Relaxed crystal structures

CoMn2ReO6 (P21/c), relaxed in r2SCAN+U:
{"group": "P2_1/n", "cell": {"a": 5.191, "b": 5.347, "c": 7.678, "beta": 90.01}, "sites": [["Mn", "4e", 0.9872, 0.0516, 0.2458], ["Co", "2c", 0, 0.5, 0], ["Re", "2b", 0.5, 0, 0], ["O", "4e", 0.1231, 0.433, 0.2686], ["O", "4e", 0.6743, 0.2982, 0.0761], ["O", "4e", 0.1933, 0.1829, 0.9421]]}

CoMn2ReO6 (P-1), relaxed in r2SCAN+U:
{"group": "P-1", "cell": {"a": 6.068, "b": 6.332, "c": 6.054, "alpha": 90.42, "beta": 91.21, "gamma": 92.6}, "sites": [["Re", "1a", 0, 0, 0], ["Re", "1h", 0.5, 0.5, 0.5], ["Co", "2i", 0.2376, 0.4285, 0.9398], ["Mn", "2i", 0.9405, 0.2571, 0.4361], ["Mn", "2i", 0.4447, 0.9683, 0.2517], ["O", "2i", 0.4102, 0.5295, 0.2107], ["O", "2i", 0.1979, 0.425, 0.5946], ["O", "2i", 0.5783, 0.2064, 0.4483], ["O", "2i", 0.3021, 0.1063, 0.9477], ["O", "2i", 0.9492, 0.2949, 0.0757], ["O", "2i", 0.0851, 0.9624, 0.2949]]}

CoMnVO4 (Imma), relaxed in r2SCAN+U:
{"group": "Imma", "cell": {"a": 6.074, "b": 6.074, "c": 8.253}, "sites": [["V", "4e", 0, 0.25, 0.1225], ["Mn", "4b", 0, 0, 0.5], ["Co", "4d", 0.25, 0.25, 0.75], ["O", "8h", 0, 0.5074, 0.2411], ["O", "8i", 0.253, 0.25, 1.007]]}

CoMnVO4 (Cm), relaxed in r2SCAN+U:
{"group": "Im", "cell": {"a": 5.99, "b": 6.005, "c": 8.404, "beta": 90.48}, "sites": [["V", "2a", 0, 0, 0.122], ["Co", "2a", 0.4726, 0, 0.368], ["Mn", "4b", -0.0158, 0.246, 0.496], ["Co", "2a", 0.2366, 0, 0.7429], ["V", "2a", 0.742, 0, 0.7437], ["O", "4b", 0.0002, 0.2635, 0.2577], ["O", "2a", 0.2679, 0, -0.0051], ["O", "2a", 0.7537, 0, 0.992], ["O", "4b", 0.973, 0.2294, 0.7295], ["O", "2a", 0.7296, 0, 0.5048], ["O", "2a", 0.1978, 0, 0.4985]]}

CuCoMnO4 (Imma), relaxed in r2SCAN+U:
{"group": "Imma", "cell": {"a": 5.743, "b": 5.847, "c": 8.116}, "sites": [["Cu", "4e", 0, 0.25, 0.1296], ["Mn", "4b", 0, 0, 0.5], ["Co", "4d", 0.25, 0.25, 0.75], ["O", "8h", 0, 0.5312, 0.2628], ["O", "8i", 0.2751, 0.25, 0.9874]]}
